Relaxed structures: F-43m SiC(110) on Fm-3m K2Se(110)

9 cells of SiC(110) on 3 of K2Se(110), with [1-14] along [1-1-2]; the film is strained by +1.3% and +1.3% in the plane and −0.3% along its normal. The learned potential PET-MAD placed the film on the substrate, for up to three pairs of terminations. DFT then relaxed up to 6 Å on each side of the interface, with the rest of the substrate held and the rest of the film rigid, and the same atoms of each slab alone.

The interface (108 C, 42 K, 21 Se and 108 Si atoms), relaxed in r2SCAN+rVV10:
279
Lattice="5.3996 7.6361 0 -10.7991 7.6361 0 0 0 50.4" pbc="T T F"
K -8.104 5.866 7.385
K -2.704 5.866 7.385
K 2.695 5.866 7.385
K -8.104 9.407 7.388
K -2.705 9.407 7.388
K 2.695 9.407 7.388
Se -5.407 7.634 7.526
Se -0.007 7.634 7.526
Se 5.392 7.634 7.526
Se -2.707 3.818 9.983
Se 2.693 3.818 9.983
Se -2.707 11.454 9.983
K -0.004 1.921 10.098
K -5.403 5.715 10.102
K -0.003 5.715 10.102
K -5.404 9.557 10.098
K -0.004 9.557 10.098
K -5.403 13.352 10.102
Se 0 0 12.749
K -2.7 1.909 12.749
K -8.099 5.727 12.749
K -2.7 5.727 12.749
K 2.7 5.727 12.749
Se -5.4 7.636 12.749
Se 0 7.636 12.749
K -8.099 9.545 12.749
K -2.7 9.545 12.749
K 0 1.909 15.449
Se -2.7 3.818 15.449
Se 2.7 3.818 15.449
K -5.4 5.727 15.449
K 0 5.727 15.449
K -5.4 9.545 15.449
K 0 9.545 15.449
Se -2.7 11.454 15.449
K -5.4 13.363 15.449
Se 0 0 18.149
K -2.7 1.909 18.149
K -8.099 5.727 18.149
K -2.7 5.727 18.149
K 2.7 5.727 18.149
Se -5.4 7.636 18.149
Se 0 7.636 18.149
K -8.099 9.545 18.149
K -2.7 9.545 18.149
K 0.121 5.558 20.588
K -0.03 9.616 20.618
Se -2.717 3.813 20.741
K 0.02 2.036 20.928
K -5.361 9.471 20.909
Se -7.938 11.381 20.941
Se -2.799 11.486 20.913
K -5.444 13.424 20.858
K -5.408 5.638 20.959
Se 0.093 7.552 22.884
K -2.261 5.515 23.407
K -2.568 9.138 23.412
K 2.237 9.855 23.585
K 2.726 6.071 23.697
K -2.934 13.205 23.706
Se -0.126 0.925 23.86
Se -5.207 7.215 23.887
K -7.787 9.566 23.865
Si -0.412 0.364 26.113
Si -5.243 6.349 26.102
C 2.054 3.379 26.231
C -0.981 4.18 26.228
C -3.968 4.991 26.181
C -7 5.799 26.236
C 3.193 7.526 26.232
C -5.783 10.17 26.247
C -4.582 14.258 26.234
C 0.203 8.436 26.318
C -2.771 9.31 26.259
Si 0.741 4.578 26.48
Si -2.269 5.385 26.53
Si -8.27 7.016 26.516
Si 1.945 8.75 26.547
Si -1.041 9.679 26.536
Si -4.05 10.536 26.52
Si -7.028 11.408 26.544
C -0.082 1.566 27.64
C -4.899 7.522 27.644
C -3.076 2.463 27.739
Si -1.274 3.029 27.674
Si -4.278 3.936 27.684
Si 2.903 6.479 27.72
Si -0.111 7.301 27.729
Si -3.122 8.147 27.685
C -7.889 8.387 27.703
Si -6.091 8.98 27.668
Si -9.107 9.836 27.664
Si -1.883 12.409 27.727
Si -4.88 13.256 27.737
C 1.107 5.858 27.751
C -1.899 6.704 27.752
C -0.665 10.97 27.769
C -3.678 11.798 27.79
C -6.676 12.678 27.792
Si -0.387 0.522 29.243
Si -5.193 6.463 29.236
C 1.999 3.26 29.263
C -0.995 4.106 29.269
Si 0.798 4.741 29.3
C -3.994 4.977 29.274
Si -2.199 5.592 29.31
C -6.988 5.829 29.29
Si -8.191 7.302 29.305
C 3.211 7.527 29.286
C 0.208 8.361 29.301
Si 2.008 8.999 29.312
C -2.796 9.201 29.277
Si -0.993 9.839 29.313
C -5.796 10.046 29.268
Si -3.996 10.678 29.315
Si -6.999 11.527 29.314
C -4.587 14.316 29.294
C -0.09 1.584 30.798
C -3.091 2.445 30.821
Si -1.288 3.061 30.811
Si -4.294 3.922 30.809
C 1.116 5.826 30.814
Si 2.915 6.464 30.812
C -1.885 6.675 30.82
Si -0.088 7.303 30.823
C -4.887 7.519 30.796
Si -3.093 8.15 30.813
C -7.885 8.38 30.818
Si -6.086 8.998 30.811
Si -9.095 9.85 30.809
C -0.691 10.924 30.82
C -3.69 11.772 30.82
Si -1.889 12.405 30.816
C -6.688 12.615 30.82
Si -4.891 13.253 30.816
Si -0.389 0.517 32.35
C 2.012 3.28 32.35
C -0.987 4.129 32.35
Si 0.811 4.759 32.35
C -3.987 4.977 32.35
Si -2.189 5.607 32.35
C -6.987 5.825 32.35
Si -5.189 6.456 32.35
Si -8.188 7.304 32.35
C 3.212 7.522 32.35
C 0.213 8.371 32.35
Si 2.011 9.001 32.35
C -2.787 9.219 32.35
Si -0.989 9.85 32.35
C -5.787 10.068 32.35
Si -3.989 10.698 32.35
Si -6.989 11.547 32.35
C -4.587 14.31 32.35
C -0.087 1.583 33.883
C -3.087 2.432 33.883
Si -1.289 3.062 33.883
Si -4.289 3.911 33.883
C 1.112 5.825 33.883
Si 2.911 6.456 33.883
C -1.887 6.674 33.883
Si -0.089 7.304 33.883
C -4.887 7.522 33.883
Si -3.089 8.153 33.883
C -7.887 8.371 33.883
Si -6.089 9.001 33.883
Si -9.088 9.85 33.883
C -0.687 10.916 33.883
C -3.687 11.765 33.883
Si -1.889 12.395 33.883
C -6.687 12.613 33.883
Si -4.889 13.244 33.883
Si -0.389 0.517 35.417
C 2.012 3.28 35.417
C -0.987 4.129 35.417
Si 0.811 4.759 35.417
C -3.987 4.977 35.417
Si -2.189 5.607 35.417
C -6.987 5.825 35.417
Si -5.189 6.456 35.417
Si -8.188 7.304 35.417
C 3.212 7.522 35.417
C 0.213 8.371 35.417
Si 2.011 9.001 35.417
C -2.787 9.219 35.417
Si -0.989 9.85 35.417
C -5.787 10.068 35.417
Si -3.989 10.698 35.417
Si -6.989 11.547 35.417
C -4.587 14.31 35.417
C -0.087 1.583 36.951
C -3.087 2.432 36.951
Si -1.289 3.062 36.951
Si -4.289 3.911 36.951
C 1.112 5.825 36.951
Si 2.911 6.456 36.951
C -1.887 6.674 36.951
Si -0.089 7.304 36.951
C -4.887 7.522 36.951
Si -3.089 8.153 36.951
C -7.887 8.371 36.951
Si -6.089 9.001 36.951
Si -9.088 9.85 36.951
C -0.687 10.916 36.951
C -3.687 11.765 36.951
Si -1.889 12.395 36.951
C -6.687 12.613 36.951
Si -4.889 13.244 36.951
Si -0.388 0.52 38.483
C 2.013 3.286 38.48
C -0.987 4.134 38.48
Si 0.812 4.762 38.483
C -3.986 4.982 38.48
Si -2.188 5.611 38.483
C -6.986 5.831 38.48
Si -5.188 6.459 38.483
Si -8.188 7.308 38.483
C 3.213 7.528 38.48
C 0.213 8.376 38.48
Si 2.011 9.005 38.483
C -2.786 9.225 38.48
Si -0.988 9.853 38.483
C -5.786 10.073 38.48
Si -3.988 10.701 38.483
Si -6.988 11.55 38.483
C -4.586 14.316 38.48
C -0.089 1.581 40.016
C -3.088 2.43 40.016
Si -1.29 3.061 39.992
Si -4.29 3.909 39.992
C 1.111 5.824 40.016
Si 2.91 6.455 39.992
C -1.888 6.672 40.016
Si -0.09 7.303 39.992
C -4.888 7.52 40.016
Si -3.09 8.152 39.992
C -7.888 8.369 40.016
Si -6.089 9 39.992
Si -9.089 9.848 39.992
C -0.689 10.914 40.016
C -3.688 11.763 40.016
Si -1.89 12.394 39.992
C -6.688 12.611 40.016
Si -4.889 13.242 39.992
Si -0.388 0.52 41.594
C 2.022 3.312 41.563
C -0.978 4.16 41.563
Si 0.812 4.762 41.594
C -3.978 5.009 41.563
Si -2.188 5.611 41.594
C -6.978 5.857 41.563
Si -5.187 6.459 41.594
Si -8.187 7.307 41.594
C 3.222 7.554 41.563
C 0.222 8.403 41.563
Si 2.012 9.004 41.594
C -2.778 9.251 41.563
Si -0.988 9.853 41.594
C -5.778 10.1 41.563
Si -3.987 10.701 41.594
Si -6.987 11.55 41.594
C -4.578 14.342 41.563
Si -1.349 2.847 42.812
Si -4.349 3.695 42.812
Si 2.851 6.241 42.812
Si -0.149 7.089 42.812
Si -3.149 7.938 42.812
Si -6.149 8.786 42.812
Si -9.149 9.635 42.812
Si -1.949 12.18 42.812
Si -4.949 13.028 42.812
C -0.07 1.64 43.035
C -3.07 2.489 43.035
C 1.13 5.883 43.035
C -1.87 6.731 43.035
C -4.869 7.58 43.035
C -7.869 8.428 43.035
C -0.67 10.973 43.035
C -3.67 11.822 43.035
C -6.669 12.67 43.035

The strained slab of F-43m SiC(110) alone (108 C and 108 Si atoms), relaxed in r2SCAN+rVV10:
216
Lattice="5.3996 7.6361 0 -10.7991 7.6361 0 0 0 30.24" pbc="T T F"
C 2.031 3.327 6.719
C -0.968 4.175 6.719
C -3.968 5.023 6.719
C -6.968 5.872 6.72
C 3.232 7.569 6.72
C 0.232 8.418 6.719
C -2.768 9.265 6.719
C -5.768 10.114 6.72
C -4.568 14.357 6.72
Si -0.44 0.314 6.933
Si 0.759 4.556 6.932
Si -2.24 5.404 6.933
Si -5.24 6.252 6.932
Si -8.239 7.102 6.933
Si 1.959 8.798 6.932
Si -1.04 9.647 6.932
Si -4.04 10.495 6.932
Si -7.04 11.343 6.933
C -0.074 1.61 8.199
C -3.074 2.458 8.198
Si -1.283 3.061 8.163
Si -4.283 3.909 8.163
C 1.126 5.852 8.199
Si 2.916 6.455 8.164
C -1.874 6.7 8.199
Si -0.083 7.303 8.163
C -4.874 7.548 8.198
Si -3.083 8.152 8.163
C -7.873 8.398 8.199
Si -6.083 9 8.163
Si -9.082 9.849 8.163
C -0.674 10.942 8.199
C -3.674 11.791 8.199
Si -1.883 12.394 8.163
C -6.673 12.639 8.199
Si -4.883 13.243 8.164
Si -0.386 0.504 9.764
C 2.014 3.265 9.751
C -0.985 4.114 9.751
Si 0.813 4.746 9.765
C -3.985 4.963 9.751
Si -2.187 5.594 9.764
C -6.985 5.811 9.751
Si -5.187 6.443 9.764
Si -8.186 7.292 9.764
C 3.214 7.509 9.751
C 0.214 8.356 9.751
Si 2.013 8.989 9.764
C -2.785 9.204 9.751
Si -0.986 9.837 9.764
C -5.785 10.053 9.751
Si -3.986 10.685 9.764
Si -6.986 11.534 9.764
C -4.585 14.296 9.751
C -0.082 1.581 11.285
C -3.082 2.43 11.285
Si -1.283 3.06 11.282
Si -4.283 3.909 11.282
C 1.118 5.824 11.285
Si 2.917 6.454 11.282
C -1.882 6.672 11.285
Si -0.084 7.303 11.282
C -4.881 7.52 11.285
Si -3.083 8.151 11.282
C -7.881 8.369 11.285
Si -6.083 8.999 11.282
Si -9.083 9.848 11.282
C -0.682 10.914 11.285
C -3.682 11.762 11.285
Si -1.884 12.393 11.282
C -6.681 12.611 11.285
Si -4.883 13.242 11.282
Si -0.385 0.511 12.82
C 2.017 3.274 12.82
C -0.983 4.123 12.82
Si 0.815 4.753 12.82
C -3.983 4.971 12.82
Si -2.185 5.602 12.82
C -6.983 5.82 12.82
Si -5.184 6.45 12.82
Si -8.184 7.298 12.82
C 3.217 7.517 12.82
C 0.217 8.365 12.82
Si 2.015 8.995 12.82
C -2.783 9.213 12.82
Si -0.985 9.844 12.82
C -5.783 10.062 12.82
Si -3.984 10.692 12.82
Si -6.984 11.541 12.82
C -4.583 14.304 12.82
C -0.083 1.577 14.353
C -3.083 2.426 14.353
Si -1.285 3.056 14.353
Si -4.284 3.905 14.353
C 1.117 5.82 14.353
Si 2.915 6.45 14.353
C -1.883 6.668 14.353
Si -0.085 7.298 14.353
C -4.883 7.517 14.353
Si -3.084 8.147 14.353
C -7.883 8.365 14.353
Si -6.084 8.995 14.353
Si -9.084 9.844 14.353
C -0.683 10.91 14.353
C -3.683 11.759 14.353
Si -1.885 12.389 14.353
C -6.683 12.607 14.353
Si -4.884 13.238 14.353
Si -0.385 0.511 15.887
C 2.017 3.274 15.887
C -0.983 4.123 15.887
Si 0.815 4.753 15.887
C -3.983 4.971 15.887
Si -2.185 5.602 15.887
C -6.983 5.82 15.887
Si -5.184 6.45 15.887
Si -8.184 7.298 15.887
C 3.217 7.517 15.887
C 0.217 8.365 15.887
Si 2.015 8.995 15.887
C -2.783 9.213 15.887
Si -0.985 9.844 15.887
C -5.783 10.062 15.887
Si -3.984 10.692 15.887
Si -6.984 11.541 15.887
C -4.583 14.304 15.887
C -0.083 1.577 17.421
C -3.083 2.426 17.421
Si -1.285 3.056 17.421
Si -4.284 3.905 17.421
C 1.117 5.82 17.421
Si 2.915 6.45 17.421
C -1.883 6.668 17.421
Si -0.085 7.298 17.421
C -4.883 7.517 17.421
Si -3.084 8.147 17.421
C -7.883 8.365 17.421
Si -6.084 8.995 17.421
Si -9.084 9.844 17.421
C -0.683 10.91 17.421
C -3.683 11.759 17.421
Si -1.885 12.389 17.421
C -6.683 12.607 17.421
Si -4.884 13.238 17.421
Si -0.384 0.514 18.953
C 2.018 3.28 18.95
C -0.982 4.128 18.95
Si 0.816 4.756 18.953
C -3.982 4.977 18.95
Si -2.184 5.605 18.953
C -6.982 5.825 18.95
Si -5.184 6.453 18.953
Si -8.183 7.302 18.953
C 3.217 7.522 18.95
C 0.218 8.37 18.95
Si 2.016 8.999 18.953
C -2.782 9.219 18.95
Si -0.984 9.847 18.953
C -5.782 10.067 18.95
Si -3.984 10.696 18.953
Si -6.983 11.544 18.953
C -4.582 14.31 18.95
C -0.084 1.575 20.486
C -3.084 2.424 20.486
Si -1.285 3.055 20.462
Si -4.285 3.903 20.462
C 1.116 5.818 20.486
Si 2.914 6.449 20.462
C -1.884 6.666 20.486
Si -0.085 7.297 20.462
C -4.884 7.515 20.486
Si -3.085 8.146 20.462
C -7.884 8.363 20.486
Si -6.085 8.994 20.462
Si -9.085 9.842 20.462
C -0.684 10.908 20.486
C -3.684 11.757 20.486
Si -1.885 12.388 20.462
C -6.684 12.605 20.486
Si -4.885 13.236 20.462
C 2.026 3.306 22.033
C -0.974 4.154 22.033
C -3.973 5.003 22.033
C -6.973 5.851 22.033
C 3.226 7.548 22.033
C 0.226 8.397 22.033
C -2.773 9.245 22.033
C -5.773 10.094 22.033
C -4.573 14.336 22.033
Si -0.383 0.514 22.064
Si 0.817 4.756 22.064
Si -2.183 5.605 22.064
Si -5.183 6.453 22.064
Si -8.183 7.301 22.064
Si 2.016 8.998 22.064
Si -0.983 9.847 22.064
Si -3.983 10.695 22.064
Si -6.983 11.544 22.064
Si -1.345 2.841 23.282
Si -4.345 3.689 23.282
Si 2.855 6.235 23.282
Si -0.145 7.083 23.282
Si -3.145 7.932 23.282
Si -6.144 8.78 23.282
Si -9.144 9.629 23.282
Si -1.945 12.174 23.282
Si -4.944 13.023 23.282
C -0.065 1.635 23.505
C -3.065 2.483 23.505
C 1.134 5.877 23.505
C -1.865 6.725 23.505
C -4.865 7.574 23.505
C -7.865 8.422 23.505
C -0.665 10.968 23.505
C -3.665 11.816 23.505
C -6.665 12.665 23.505
